Relaxed structures: Sn(100) on YVO4(110) (zircon structure)

The metal film is strained to fit the substrate, and the learned potential PET-MAD placed it. DFT then relaxed the substrate's upper half and the film's two nearest planes, with the rest of the film rigid.

The interface (64 O, 56 Sn, 16 V and 16 Y atoms), relaxed in r2SCAN+rVV10:
152
Lattice="5.9221 0 0 1.4398 21.2814 0 0 0 32.071" pbc="T T F"
O 2.979 1.452 5.5
O 0.339 3.871 5.501
O 6.3 6.772 5.5
O 3.66 9.192 5.501
O 3.699 12.093 5.5
O 1.059 14.512 5.501
O 7.02 17.413 5.5
O 4.38 19.832 5.501
V 2.958 0.002 6.372
V 6.279 5.322 6.372
V 3.678 10.643 6.372
V 6.999 15.963 6.372
Y 4.62 2.661 6.578
Y 2.019 7.981 6.578
Y 5.34 13.302 6.578
Y 2.739 18.622 6.578
O 4.383 0.364 7.326
O 4.853 4.96 7.323
O 1.782 5.684 7.326
O 2.252 10.28 7.323
O 5.103 11.004 7.326
O 5.573 15.601 7.323
O 2.502 16.325 7.326
O 2.972 20.921 7.323
O 0.273 2.24 8.087
O 3.043 3.082 8.085
O 3.594 7.56 8.087
O 6.364 8.402 8.085
O 0.993 12.881 8.087
O 3.763 13.723 8.085
O 4.314 18.201 8.087
O 7.084 19.043 8.085
Y 5.92 0 8.95
Y 3.319 5.321 8.95
Y 6.64 10.641 8.95
Y 4.039 15.961 8.95
V 1.659 2.66 9
V 4.98 7.981 9
V 2.379 13.301 9
V 5.7 18.621 9
O 1.87 1.245 9.915
O 1.451 4.075 9.915
O 5.191 6.565 9.915
O 4.772 9.396 9.915
O 2.59 11.885 9.915
O 2.171 14.716 9.915
O 5.911 17.206 9.915
O 5.492 20.037 9.915
O 1.814 9.391 10.549
O 4.833 1.244 10.572
O 4.42 4.066 10.562
O 2.224 6.571 10.55
O 5.543 11.898 10.554
O 5.13 14.721 10.568
O 2.944 17.21 10.578
O 2.535 20.029 10.571
V 4.626 2.659 11.491
Y 0.36 5.323 11.499
V 2.02 7.982 11.474
Y 3.679 10.641 11.494
V 5.34 13.305 11.484
Y 7 15.965 11.512
V 2.736 18.621 11.504
Y 4.402 21.279 11.508
O 3.244 2.229 12.415
O 5.996 3.087 12.43
O 0.643 7.557 12.401
O 3.4 8.407 12.396
O 3.969 12.877 12.42
O 6.724 13.736 12.405
O 1.349 18.197 12.425
O 4.118 19.049 12.433
O 1.396 0.417 13.106
O 1.909 4.929 13.106
O 4.748 5.729 13.12
O 5.217 10.238 13.104
O 2.135 11.036 13.107
O 2.638 15.554 13.131
O 5.464 16.348 13.169
O 5.934 20.897 13.165
Y 1.683 2.689 13.907
Y 4.983 7.988 13.893
Y 2.364 13.269 13.9
Y 5.69 18.626 13.944
V 3.322 5.345 14.035
V 6.633 10.64 14.027
V 4.036 15.952 14.072
V 1.45 21.279 14.056
O 3.272 6.785 14.932
O 0.759 9.213 14.94
O 6.58 12.081 14.922
O 1.546 19.838 14.936
O 5.933 1.431 15.032
O 3.368 3.916 14.952
O 4.042 14.502 15.029
O 3.954 17.374 14.976
Sn 4.429 20.094 17.143
Sn 3.695 10.975 17.23
Sn 4.002 13.998 17.316
Sn 6.973 16.933 17.305
Sn 5.943 1.739 17.379
Sn 3.014 1.817 17.45
Sn 6.227 4.74 17.418
Sn 6.431 7.767 17.502
Sn 0.999 13.9 17.503
Sn 3.451 7.923 17.587
Sn 1.492 19.985 17.65
Sn 3.278 4.841 17.742
Sn 6.646 10.865 17.721
Sn 3.993 17.032 17.747
Sn 4.464 21.195 19.96
Sn 3.812 12.091 20.054
Sn 1.059 15.623 20.076
Sn 6.13 3.441 20.207
Sn 0.439 6.447 20.219
Sn 0.071 0.409 20.341
Sn 3.148 2.96 20.32
Sn 3.582 9.111 20.332
Sn 0.87 12.557 20.334
Sn 1.264 18.602 20.324
Sn 0.641 9.454 20.374
Sn 4.007 15.128 20.356
Sn 3.382 6.083 20.453
Sn 4.205 18.244 20.451
Sn 0.092 1.27 23.272
Sn 3.104 2.03 23.272
Sn 0.297 4.31 23.272
Sn 3.31 5.07 23.272
Sn 0.503 7.35 23.272
Sn 3.516 8.11 23.272
Sn 0.709 10.39 23.272
Sn 3.721 11.15 23.272
Sn 0.914 13.431 23.272
Sn 3.927 14.191 23.272
Sn 1.12 16.471 23.272
Sn 4.133 17.231 23.272
Sn 1.326 19.511 23.272
Sn 4.338 20.271 23.272
Sn 0.04 0.51 26.206
Sn 3.156 2.79 26.206
Sn 0.246 3.55 26.206
Sn 3.361 5.83 26.206
Sn 0.452 6.59 26.206
Sn 3.567 8.87 26.206
Sn 0.657 9.63 26.206
Sn 3.773 11.91 26.206
Sn 0.863 12.671 26.206
Sn 3.978 14.951 26.206
Sn 1.069 15.711 26.206
Sn 4.184 17.991 26.206
Sn 1.274 18.751 26.206
Sn 4.39 21.031 26.206

The strained film alone (56 Sn atoms), relaxed in r2SCAN+rVV10:
56
Lattice="5.9221 0 0 1.4398 21.2814 0 0 0 32.071" pbc="T T F"
Sn 3.081 1.71 17.524
Sn 6.231 4.819 17.546
Sn 3.493 7.794 17.536
Sn 6.449 7.866 17.524
Sn 3.704 10.845 17.485
Sn 3.904 13.875 17.527
Sn 7.037 16.983 17.538
Sn 4.329 19.968 17.483
Sn 6.035 1.782 17.583
Sn 3.274 4.755 17.593
Sn 0.74 10.904 17.592
Sn 6.858 13.946 17.595
Sn 4.083 16.914 17.596
Sn 1.358 20.033 17.585
Sn 0.453 6.469 20.237
Sn 3.795 12.088 20.25
Sn 4.412 21.206 20.248
Sn 0.03 0.391 20.299
Sn 3.173 2.987 20.289
Sn 0.233 3.433 20.284
Sn 3.396 6.03 20.332
Sn 3.588 9.065 20.255
Sn 0.645 9.495 20.282
Sn 0.856 12.534 20.3
Sn 4.011 15.131 20.305
Sn 1.07 15.593 20.271
Sn 4.217 18.175 20.309
Sn 1.276 18.617 20.269
Sn 0.092 1.27 23.272
Sn 3.104 2.03 23.272
Sn 0.297 4.31 23.272
Sn 3.31 5.07 23.272
Sn 0.503 7.35 23.272
Sn 3.516 8.11 23.272
Sn 0.709 10.39 23.272
Sn 3.721 11.15 23.272
Sn 0.914 13.431 23.272
Sn 3.927 14.191 23.272
Sn 1.12 16.471 23.272
Sn 4.133 17.231 23.272
Sn 1.326 19.511 23.272
Sn 4.338 20.271 23.272
Sn 0.04 0.51 26.206
Sn 3.156 2.79 26.206
Sn 0.246 3.55 26.206
Sn 3.361 5.83 26.206
Sn 0.452 6.59 26.206
Sn 3.567 8.87 26.206
Sn 0.657 9.63 26.206
Sn 3.773 11.91 26.206
Sn 0.863 12.671 26.206
Sn 3.978 14.951 26.206
Sn 1.069 15.711 26.206
Sn 4.184 17.991 26.206
Sn 1.274 18.751 26.206
Sn 4.39 21.031 26.206

The substrate's slab alone (64 O, 16 V and 16 Y atoms), relaxed in r2SCAN+rVV10:
96
Lattice="5.9221 0 0 1.4398 21.2814 0 0 0 32.071" pbc="T T F"
O 2.979 1.452 5.5
O 0.339 3.871 5.501
O 6.3 6.772 5.5
O 3.66 9.192 5.501
O 3.699 12.093 5.5
O 1.059 14.512 5.501
O 7.02 17.413 5.5
O 4.38 19.832 5.501
V 2.958 0.002 6.372
V 6.279 5.322 6.372
V 3.678 10.643 6.372
V 6.999 15.963 6.372
Y 4.62 2.661 6.578
Y 2.019 7.981 6.578
Y 5.34 13.302 6.578
Y 2.739 18.622 6.578
O 4.383 0.364 7.325
O 4.853 4.96 7.323
O 1.782 5.684 7.325
O 2.252 10.28 7.323
O 5.103 11.004 7.325
O 5.573 15.601 7.323
O 2.502 16.325 7.325
O 2.972 20.921 7.323
O 0.273 2.24 8.087
O 3.043 3.082 8.085
O 3.594 7.56 8.087
O 6.364 8.402 8.085
O 0.993 12.881 8.087
O 3.763 13.723 8.085
O 4.314 18.201 8.087
O 7.084 19.043 8.085
Y 5.92 0 8.95
Y 3.319 5.321 8.95
Y 6.64 10.641 8.95
Y 4.039 15.961 8.95
V 1.659 2.66 9
V 4.98 7.981 9
V 2.379 13.301 9
V 5.7 18.621 9
O 1.87 1.245 9.915
O 1.451 4.075 9.915
O 5.191 6.565 9.915
O 4.772 9.396 9.915
O 2.59 11.885 9.915
O 2.171 14.716 9.915
O 5.911 17.206 9.915
O 5.492 20.037 9.915
O 4.831 1.245 10.573
O 4.412 4.075 10.573
O 2.23 6.565 10.573
O 1.811 9.396 10.573
O 5.551 11.886 10.573
O 5.132 14.716 10.573
O 2.95 17.206 10.573
O 2.531 20.037 10.573
Y 2.958 0 11.537
V 4.62 2.66 11.488
Y 6.279 5.32 11.537
V 2.019 7.98 11.488
Y 3.678 10.641 11.537
V 5.34 13.301 11.488
Y 6.999 15.961 11.537
V 2.739 18.621 11.488
O 3.234 2.24 12.401
O 6.004 3.082 12.403
O 0.633 7.56 12.401
O 3.403 8.402 12.403
O 3.954 12.881 12.401
O 6.724 13.723 12.403
O 1.353 18.201 12.401
O 4.123 19.043 12.403
O 1.418 0.363 13.157
O 1.89 4.96 13.165
O 4.739 5.684 13.157
O 5.211 10.281 13.165
O 2.138 11.004 13.157
O 2.61 15.601 13.165
O 5.459 16.324 13.157
O 5.931 20.921 13.165
Y 1.659 2.661 13.909
Y 4.98 7.981 13.909
Y 2.378 13.301 13.909
Y 5.7 18.622 13.909
V 5.919 0.001 14.114
V 3.318 5.322 14.114
V 6.639 10.642 14.114
V 4.038 15.962 14.114
O 5.943 1.45 14.987
O 3.301 3.872 14.984
O 3.342 6.77 14.987
O 0.7 9.192 14.984
O 6.663 12.091 14.987
O 4.021 14.512 14.984
O 4.062 17.411 14.987
O 1.42 19.832 14.984

The strained film alone (56 Sn atoms), relaxed in r2SCAN+rVV10:
56
Lattice="5.9221 0 0 1.4398 21.2814 0 0 0 32.071" pbc="T T F"
Sn 3.878 1.536 17.263
Sn 0.912 1.6 17.271
Sn 1.118 4.64 17.271
Sn 4.084 4.576 17.263
Sn 4.29 7.617 17.263
Sn 1.324 7.68 17.271
Sn 1.529 10.72 17.271
Sn 4.495 10.657 17.263
Sn 4.701 13.697 17.263
Sn 1.735 13.76 17.271
Sn 4.907 16.737 17.263
Sn 1.941 16.8 17.271
Sn 2.146 19.841 17.271
Sn 5.113 19.777 17.263
Sn 0.827 0.218 20.001
Sn 3.973 2.896 19.998
Sn 1.033 3.258 20.001
Sn 4.179 5.936 19.998
Sn 1.238 6.298 20.001
Sn 4.384 8.976 19.998
Sn 1.444 9.339 20.001
Sn 4.59 12.016 19.998
Sn 1.65 12.379 20.001
Sn 4.796 15.057 19.998
Sn 1.855 15.419 20.001
Sn 5.002 18.097 19.998
Sn 2.061 18.459 20.001
Sn 5.207 21.137 19.998
Sn 0.891 1.181 23.002
Sn 3.904 1.941 23.002
Sn 1.097 4.221 23.002
Sn 4.109 4.981 23.002
Sn 1.302 7.261 23.002
Sn 4.315 8.022 23.002
Sn 1.508 10.302 23.002
Sn 4.521 11.062 23.002
Sn 1.714 13.342 23.002
Sn 4.726 14.102 23.002
Sn 1.919 16.382 23.002
Sn 4.932 17.142 23.002
Sn 2.125 19.422 23.002
Sn 5.138 20.182 23.002
Sn 0.84 0.421 25.935
Sn 3.955 2.701 25.935
Sn 1.045 3.461 25.935
Sn 4.161 5.741 25.935
Sn 1.251 6.502 25.935
Sn 4.366 8.782 25.935
Sn 1.457 9.542 25.935
Sn 4.572 11.822 25.935
Sn 1.662 12.582 25.935
Sn 4.778 14.862 25.935
Sn 1.868 15.622 25.935
Sn 4.983 17.902 25.935
Sn 2.074 18.662 25.935
Sn 5.189 20.942 25.935
